Relaxed point defects in SbGaSe (Pbam)

Each is one defect in a periodic cell, named by the atoms that it adds and removes. Nearby atoms may have rearranged, and its site needn't be the most stable one. Unless it was free, the lattice is the bulk crystal's, which may come from another functional.

Se in place of one Ga atom (Ga23Sb24Se25, charge -2, atomic moments summing to 0.6 μB), loosely relaxed in r2SCAN+rVV10:
72
Lattice="-10.3139 0 0 0 0 -11.7852 0 -16.3761 0" pbc="T T T"
Se -4.705 -14.826 -11.783
Sb -9.64 -14.667 -11.781
Ga -8.432 -12.308 -11.781
Se -9.726 -10.22 -11.776
Sb -0.745 -1.706 -11.781
Ga -6.109 -14.277 -9.894
Sb -8.124 -15.957 -9.766
Se -6.926 -11.925 -9.824
Ga -0.923 -10.578 -9.819
Sb -7.474 -7.741 -9.821
Ga -9.354 -5.905 -9.816
Se -3.401 -4.549 -9.831
Se -8.583 -3.58 -9.804
Ga -4.212 -2.224 -9.842
Sb -2.328 -0.399 -9.83
Se -1.583 -12.862 -9.729
Sb -2.617 -8.576 -9.618
Sb -4.388 -10.064 -7.962
Se -4.599 -14.433 -7.876
Ga -3.137 -12.426 -7.938
Sb -5.871 -6.435 -7.874
Ga -1.908 -4.085 -7.858
Ga -7.046 -4.035 -7.872
Se -5.705 -1.974 -7.869
Sb -0.757 -1.694 -7.851
Sb -9.641 -14.615 -7.803
Ga -8.407 -12.268 -7.85
Se -9.716 -10.182 -7.826
Se -0.526 -6.13 -7.832
Sb -8 -15.948 -5.891
Ga -6.077 -14.17 -5.888
Se -1.77 -12.784 -5.871
Se -6.877 -11.85 -5.885
Ga -0.941 -10.48 -5.89
Sb -2.951 -8.761 -5.886
Sb -7.435 -7.726 -5.9
Ga -9.307 -5.878 -5.901
Se -3.404 -4.551 -5.898
Se -8.514 -3.568 -5.903
Ga -4.203 -2.227 -5.894
Sb -2.33 -0.396 -5.891
Sb -9.647 -14.615 -3.988
Se -9.711 -10.178 -3.953
Se -0.519 -6.13 -3.969
Se -4.606 -14.43 -3.891
Ga -8.411 -12.269 -3.933
Sb -5.875 -6.438 -3.914
Ga -1.904 -4.087 -3.934
Ga -7.05 -4.039 -3.925
Se -5.708 -1.977 -3.924
Sb -0.746 -1.698 -3.934
Ga -3.135 -12.426 -3.805
Sb -4.381 -10.061 -3.808
Sb -2.607 -8.557 -2.162
Sb -8.136 -15.956 -2.012
Se -1.554 -12.861 -2.024
Ga -0.913 -10.565 -1.955
Sb -7.472 -7.745 -1.973
Ga -9.354 -5.911 -1.974
Se -3.399 -4.55 -1.969
Se -8.584 -3.586 -1.995
Ga -4.209 -2.224 -1.954
Sb -2.318 -0.403 -1.965
Ga -6.118 -14.279 -1.883
Se -6.938 -11.931 -1.949
Se -4.052 -11.742 -0.068
Sb -4.253 -9.278 -0.006
Sb -5.939 -6.399 -0.003
Se -0.551 -6.164 -0.003
Ga -1.906 -4.097 -0.004
Ga -7.107 -4.013 -0.003
Se -5.744 -1.98 -0.008

Se in place of one Sb atom (Ga24Sb23Se25, charge -1), loosely relaxed in r2SCAN+rVV10:
72
Lattice="-10.3139 0 0 0 0 -11.7852 0 -16.3761 0" pbc="T T T"
Se -0.512 -6.189 -11.77
Ga -7.026 -4.073 -11.767
Ga -1.866 -4.142 -11.778
Se -5.674 -2.009 -11.773
Sb -0.703 -1.749 -11.77
Sb -4.765 -10.212 -11.723
Sb -5.859 -6.474 -11.739
Se -1.74 -12.747 -9.878
Sb -8.081 -15.948 -9.845
Ga -6.16 -14.165 -9.831
Se -6.995 -11.863 -9.807
Ga -0.857 -10.474 -9.823
Sb -7.471 -7.752 -9.796
Ga -9.336 -5.913 -9.794
Se -3.347 -4.588 -9.809
Se -8.518 -3.6 -9.812
Ga -4.163 -2.271 -9.813
Sb -2.281 -0.444 -9.815
Se -2.271 -8.61 -9.604
Sb -4.296 -9.794 -8.439
Ga -3.288 -12.243 -7.978
Se -4.632 -14.324 -7.88
Se -5.671 -1.991 -7.853
Sb -9.62 -14.664 -7.85
Ga -8.434 -12.296 -7.811
Se -9.743 -10.231 -7.833
Sb -5.87 -6.45 -7.85
Se -0.488 -6.141 -7.8
Ga -7.034 -4.051 -7.841
Ga -1.868 -4.12 -7.832
Sb -0.71 -1.733 -7.839
Se -1.875 -12.706 -5.954
Sb -2.933 -8.605 -6.013
Sb -8.003 -15.949 -5.912
Ga -6.136 -14.1 -5.892
Se -6.938 -11.791 -5.891
Ga -1.053 -10.384 -5.925
Sb -7.427 -7.73 -5.857
Se -3.375 -4.568 -5.887
Se -8.504 -3.584 -5.864
Ga -4.166 -2.249 -5.88
Sb -2.278 -0.43 -5.877
Ga -9.312 -5.898 -5.848
Sb -9.633 -14.652 -3.995
Se -4.63 -14.367 -3.933
Ga -3.313 -12.271 -3.938
Ga -8.489 -12.235 -3.918
Se -9.892 -10.181 -3.923
Sb -4.433 -9.869 -3.943
Sb -5.839 -6.43 -3.901
Se -0.53 -6.205 -3.905
Ga -1.878 -4.144 -3.917
Ga -7.012 -4.041 -3.906
Se -5.667 -1.977 -3.907
Sb -0.708 -1.75 -3.917
Sb -8.063 -15.915 -1.999
Ga -6.153 -14.114 -1.973
Se -1.818 -12.783 -1.973
Se -6.952 -11.787 -1.982
Sb -7.416 -7.747 -1.956
Ga -9.32 -5.931 -1.954
Se -3.37 -4.585 -1.95
Sb -2.268 -0.448 -1.953
Ga -1.07 -10.438 -1.934
Se -8.511 -3.609 -1.947
Ga -4.159 -2.263 -1.948
Sb -3.041 -8.724 -1.704
Sb -9.627 -14.615 -0.034
Se -4.659 -14.494 -0.001
Ga -3.359 -12.377 -0.038
Ga -8.433 -12.242 -0.029
Se -9.759 -10.173 -0.025

Se in place of one Sb atom (Ga24Sb23Se25, charge -3), loosely relaxed in r2SCAN+rVV10:
72
Lattice="-10.3139 0 0 0 0 -11.7852 0 -16.3761 0" pbc="T T T"
Sb -9.662 -14.584 -11.781
Ga -8.419 -12.242 -11.778
Se -9.763 -10.19 -11.774
Sb -5.87 -6.456 -11.762
Ga -7.041 -4.059 -11.779
Se -5.65 -2.02 -11.782
Se -4.652 -14.421 -11.745
Ga -3.397 -12.258 -11.67
Sb -7.548 -7.783 -9.899
Se -8.514 -3.559 -9.863
Sb -8.135 -15.963 -9.834
Ga -6.154 -14.258 -9.756
Se -6.952 -11.917 -9.768
Ga -0.925 -10.407 -9.779
Se -2.154 -8.393 -9.831
Ga -9.318 -5.856 -9.82
Se -3.312 -4.586 -9.827
Ga -4.159 -2.271 -9.8
Sb -2.29 -0.427 -9.822
Se -1.971 -12.561 -9.673
Sb -4.277 -9.516 -8.81
Sb -5.724 -6.753 -7.991
Sb -9.668 -14.641 -7.853
Se -5.678 -2.025 -7.87
Sb -0.704 -1.717 -7.857
Se -4.718 -14.629 -7.828
Ga -8.448 -12.297 -7.804
Se -9.732 -10.222 -7.815
Se -0.455 -6.125 -7.819
Ga -6.969 -4.224 -7.838
Ga -1.837 -4.113 -7.849
Ga -3.758 -12.031 -7.42
Sb -2.855 -8.681 -6.095
Ga -6.174 -14.212 -5.9
Se -6.977 -11.875 -5.857
Ga -1.029 -10.5 -5.897
Sb -7.379 -7.776 -5.887
Ga -9.239 -5.884 -5.896
Se -3.35 -4.564 -5.912
Ga -4.164 -2.243 -5.926
Sb -2.267 -0.434 -5.877
Sb -8.146 -15.941 -5.839
Se -8.532 -3.556 -5.832
Se -1.606 -12.857 -5.749
Sb -4.373 -9.953 -4.054
Sb -5.792 -6.392 -3.981
Se -0.489 -6.227 -3.953
Sb -9.724 -14.643 -3.874
Se -4.633 -14.388 -3.922
Ga -8.558 -12.252 -3.895
Ga -3.194 -12.341 -3.937
Se -9.878 -10.156 -3.871
Ga -1.838 -4.166 -3.942
Ga -7.01 -4.016 -3.946
Se -5.645 -1.964 -3.93
Sb -0.7 -1.758 -3.914
Ga -6.138 -14.126 -1.952
Se -6.977 -11.814 -1.991
Sb -7.359 -7.728 -2.034
Ga -9.272 -5.914 -2.017
Se -3.344 -4.588 -1.967
Se -8.484 -3.588 -1.986
Ga -4.147 -2.271 -1.965
Sb -2.286 -0.438 -1.97
Sb -8.058 -15.915 -1.929
Ga -1.067 -10.43 -1.893
Se -1.868 -12.746 -1.836
Sb -3.045 -8.701 -1.815
Se -0.461 -6.158 -0.056
Sb -4.832 -10.077 -0.036
Ga -1.832 -4.128 -0.013
Sb -0.704 -1.721 0.001

Se in place of one Sb atom (Ga48Sb47Se49, charge +1), relaxed in r2SCAN+rVV10:
144
Lattice="-10.3139 0 11.7852 -10.3139 0 -11.7852 0 -16.3761 0" pbc="T T T"
Ga -11.293 -10.452 -9.816
Ga -9.349 -5.943 -9.823
Sb -9.597 -14.634 -7.855
Ga -13.572 -12.325 -7.854
Ga -8.425 -12.246 -7.854
Se -10.857 -6.205 -7.857
Ga -12.213 -4.144 -7.857
Ga -7.049 -4.06 -7.856
Sb -11.037 -1.758 -7.856
Se -9.786 -10.19 -7.846
Sb -8.031 -15.943 -5.892
Ga -6.133 -14.137 -5.884
Se -12.084 -12.773 -5.885
Se -6.9 -11.804 -5.911
Ga -11.295 -10.451 -5.883
Sb -13.189 -8.637 -5.866
Sb -7.437 -7.748 -5.89
Ga -9.342 -5.944 -5.899
Se -13.701 -4.583 -5.891
Se -8.542 -3.625 -5.895
Ga -14.499 -2.262 -5.891
Sb -12.6 -0.453 -5.892
Sb -4.446 -9.946 -3.957
Sb -9.578 -14.613 -3.935
Se -14.938 -14.387 -3.938
Se -4.625 -14.386 -3.92
Ga -13.581 -12.336 -3.936
Ga -8.398 -12.228 -3.921
Se -9.771 -10.179 -3.921
Sb -14.76 -9.946 -3.899
Sb -16.19 -6.447 -3.932
Sb -5.876 -6.446 -3.92
Se -10.851 -6.204 -3.929
Ga -12.208 -4.142 -3.932
Ga -7.054 -4.059 -3.926
Se -16.012 -2.002 -3.927
Se -5.698 -2.002 -3.926
Sb -11.031 -1.754 -3.929
Sb -18.342 -15.943 -1.961
Sb -8.026 -15.926 -1.967
Ga -16.446 -14.136 -1.974
Ga -6.13 -14.114 -1.952
Se -12.073 -12.795 -1.974
Se -1.772 -12.772 -1.969
Se -6.918 -11.78 -1.953
Ga -11.289 -10.474 -1.986
Sb -2.875 -8.636 -1.985
Sb -17.75 -7.749 -1.965
Sb -7.442 -7.749 -1.957
Ga -9.345 -5.944 -1.959
Se -13.698 -4.584 -1.968
Se -3.386 -4.582 -1.966
Se -18.855 -3.628 -1.961
Se -8.548 -3.623 -1.962
Ga -14.498 -2.264 -1.966
Ga -4.185 -2.262 -1.962
Sb -12.6 -0.455 -1.968
Sb -2.289 -0.45 -1.969
Se -17.216 -11.804 -1.941
Sb -13.155 -8.63 -1.948
Sb -19.909 -14.636 -0.002
Sb -9.59 -14.638 0.004
Se -14.938 -14.419 -0.002
Se -4.614 -14.38 0.001
Ga -13.579 -12.396 -0.04
Ga -8.401 -12.256 0.009
Ga -3.259 -12.322 0
Ga -18.74 -12.247 0.003
Se -20.1 -10.191 -0.003
Se -9.805 -10.188 0.014
Sb -14.698 -9.955 0.034
Sb -4.434 -9.935 -0.006
Sb -16.183 -6.45 0.008
Sb -5.871 -6.44 0
Se -10.858 -6.206 0.006
Se -0.544 -6.204 -0.002
Ga -17.362 -4.061 0.001
Ga -12.209 -4.143 -0.002
Ga -7.052 -4.056 0.002
Ga -1.898 -4.141 -0.002
Se -16.006 -2.004 0.002
Se -5.694 -1.999 0.002
Sb -11.033 -1.756 -0.002
Sb -0.725 -1.753 0
Sb -18.354 -15.949 1.968
Sb -8.018 -15.934 1.968
Ga -16.458 -14.14 1.965
Ga -6.12 -14.122 1.965
Se -12.127 -12.824 1.965
Se -1.771 -12.772 1.966
Se -17.245 -11.818 1.966
Se -6.915 -11.792 1.967
Ga -11.21 -10.603 1.967
Se -13.106 -9.028 1.965
Sb -2.867 -8.633 1.97
Sb -17.76 -7.75 1.966
Sb -7.433 -7.743 1.965
Ga -9.339 -5.941 1.963
Se -13.696 -4.591 1.963
Se -3.388 -4.583 1.963
Se -18.855 -3.626 1.964
Se -8.546 -3.62 1.965
Ga -14.499 -2.271 1.967
Ga -4.185 -2.263 1.967
Sb -12.6 -0.465 1.966
Sb -2.289 -0.452 1.966
Sb -9.592 -14.637 3.925
Se -14.938 -14.42 3.931
Se -4.614 -14.381 3.928
Ga -8.402 -12.256 3.925
Se -9.806 -10.187 3.921
Sb -14.699 -9.957 3.897
Sb -4.437 -9.939 3.938
Sb -16.185 -6.448 3.928
Sb -5.869 -6.44 3.931
Se -10.857 -6.208 3.921
Ga -12.21 -4.146 3.929
Ga -7.051 -4.056 3.928
Se -16.006 -2.003 3.931
Se -5.695 -1.998 3.932
Sb -11.03 -1.762 3.932
Ga -13.579 -12.397 3.97
Sb -8.029 -15.925 5.9
Ga -6.132 -14.115 5.88
Se -12.073 -12.796 5.906
Se -6.919 -11.781 5.886
Ga -11.291 -10.473 5.922
Sb -13.158 -8.629 5.883
Sb -7.441 -7.747 5.884
Ga -9.344 -5.942 5.884
Se -13.699 -4.585 5.896
Se -8.547 -3.622 5.891
Ga -14.499 -2.265 5.899
Sb -12.598 -0.458 5.892
Sb -9.581 -14.614 7.864
Ga -13.581 -12.336 7.864
Ga -8.4 -12.229 7.854
Se -9.772 -10.181 7.856
Se -10.85 -6.204 7.854
Ga -12.208 -4.143 7.858
Ga -7.054 -4.06 7.855
Sb -11.03 -1.755 7.861
Ga -11.296 -10.451 9.82
Ga -9.343 -5.946 9.824

Sb in place of one Se atom (Ga48Sb49Se47, charge -1), relaxed in r2SCAN+rVV10:
144
Lattice="-10.3139 0 11.7852 -10.3139 0 -11.7852 0 -16.3761 0" pbc="T T T"
Ga -11.241 -10.341 -9.827
Ga -9.347 -5.962 -9.817
Sb -9.585 -14.61 -7.862
Ga -13.565 -12.295 -7.867
Ga -8.407 -12.223 -7.854
Se -10.863 -6.197 -7.854
Ga -12.209 -4.134 -7.864
Ga -7.058 -4.047 -7.852
Sb -11.031 -1.749 -7.863
Se -9.774 -10.174 -7.792
Sb -8.028 -15.92 -5.894
Ga -6.112 -14.127 -5.884
Se -12.086 -12.758 -5.885
Se -6.914 -11.808 -5.881
Ga -11.276 -10.443 -5.864
Sb -13.185 -8.64 -5.887
Sb -7.426 -7.727 -5.898
Ga -9.34 -5.933 -5.902
Se -13.698 -4.576 -5.899
Se -8.556 -3.605 -5.894
Ga -14.501 -2.256 -5.892
Sb -12.597 -0.451 -5.898
Se -14.9 -14.409 -3.956
Sb -4.471 -9.934 -3.954
Sb -9.579 -14.622 -3.921
Se -4.601 -14.372 -3.924
Ga -13.577 -12.331 -3.928
Ga -8.406 -12.233 -3.921
Se -9.772 -10.179 -3.897
Sb -14.753 -9.941 -3.93
Sb -16.169 -6.406 -3.934
Sb -5.877 -6.428 -3.922
Se -10.848 -6.193 -3.93
Ga -12.214 -4.14 -3.93
Ga -7.062 -4.048 -3.93
Se -16.011 -1.988 -3.927
Se -5.697 -1.994 -3.926
Sb -11.04 -1.75 -3.924
Sb -18.346 -15.931 -1.958
Sb -8.002 -15.912 -1.96
Ga -16.421 -14.154 -1.989
Ga -6.099 -14.103 -1.96
Se -12.084 -12.768 -1.958
Se -1.75 -12.686 -1.969
Se -17.174 -11.842 -2.003
Se -6.915 -11.787 -1.96
Ga -11.292 -10.447 -1.951
Sb -13.199 -8.646 -1.951
Sb -2.905 -8.606 -2.021
Sb -17.754 -7.771 -2.016
Sb -7.439 -7.737 -1.964
Ga -9.338 -5.931 -1.965
Se -13.705 -4.584 -1.964
Se -3.387 -4.571 -1.962
Se -18.865 -3.636 -1.961
Se -8.551 -3.605 -1.963
Ga -14.51 -2.265 -1.96
Ga -4.179 -2.25 -1.962
Sb -12.615 -0.452 -1.966
Sb -2.284 -0.436 -1.964
Sb -19.849 -14.554 0.001
Sb -9.58 -14.624 0.001
Se -14.925 -14.409 0
Se -4.587 -14.337 0
Ga -13.586 -12.343 0
Ga -3.229 -12.258 -0.001
Ga -8.406 -12.234 0.002
Ga -18.703 -12.129 0.004
Se -9.777 -10.183 0.004
Sb -14.769 -9.959 0
Sb -4.417 -9.883 0
Sb -19.889 -9.81 0.003
Sb -16.223 -6.502 0.001
Sb -5.876 -6.431 0
Se -10.852 -6.193 -0.001
Se -0.546 -6.197 -0.002
Ga -17.376 -4.097 0.001
Ga -12.213 -4.138 0
Ga -1.887 -4.127 -0.002
Ga -7.055 -4.046 0.001
Se -16.025 -2.029 0.003
Se -5.692 -1.989 0.002
Sb -11.043 -1.747 0.001
Sb -0.718 -1.734 0.002
Sb -18.345 -15.932 1.963
Sb -8.003 -15.912 1.965
Ga -16.42 -14.156 1.989
Ga -6.099 -14.103 1.96
Se -12.086 -12.768 1.961
Se -1.751 -12.683 1.972
Se -17.172 -11.844 2.01
Se -6.915 -11.787 1.964
Ga -11.293 -10.447 1.958
Sb -13.199 -8.646 1.955
Sb -2.906 -8.606 2.027
Sb -17.757 -7.771 2.014
Sb -7.438 -7.738 1.961
Ga -9.337 -5.931 1.962
Se -13.706 -4.584 1.963
Se -3.386 -4.571 1.959
Se -18.865 -3.637 1.962
Se -8.552 -3.605 1.963
Ga -14.51 -2.266 1.965
Ga -4.178 -2.25 1.967
Sb -12.613 -0.454 1.966
Sb -2.285 -0.435 1.964
Sb -9.58 -14.621 3.922
Se -4.601 -14.371 3.924
Ga -13.577 -12.33 3.93
Ga -8.406 -12.233 3.926
Se -9.773 -10.18 3.904
Sb -14.753 -9.94 3.931
Sb -16.169 -6.407 3.937
Sb -5.877 -6.426 3.921
Se -10.848 -6.194 3.927
Ga -12.214 -4.141 3.928
Ga -7.062 -4.046 3.931
Se -16.012 -1.989 3.932
Se -5.698 -1.992 3.93
Sb -11.04 -1.752 3.927
Se -14.899 -14.409 3.957
Sb -4.476 -9.934 3.957
Sb -8.027 -15.919 5.898
Ga -6.112 -14.126 5.884
Se -12.085 -12.757 5.889
Se -6.914 -11.807 5.886
Ga -11.275 -10.443 5.873
Sb -13.184 -8.639 5.891
Sb -7.423 -7.726 5.895
Ga -9.338 -5.933 5.897
Se -13.7 -4.577 5.897
Se -8.555 -3.604 5.894
Ga -14.5 -2.258 5.896
Sb -12.596 -0.452 5.896
Se -9.773 -10.172 7.798
Sb -9.585 -14.61 7.864
Ga -13.564 -12.296 7.868
Ga -8.408 -12.221 7.859
Se -10.86 -6.195 7.85
Ga -12.209 -4.133 7.861
Ga -7.058 -4.046 7.855
Sb -11.03 -1.747 7.866
Ga -11.241 -10.342 9.833
Ga -9.345 -5.962 9.814
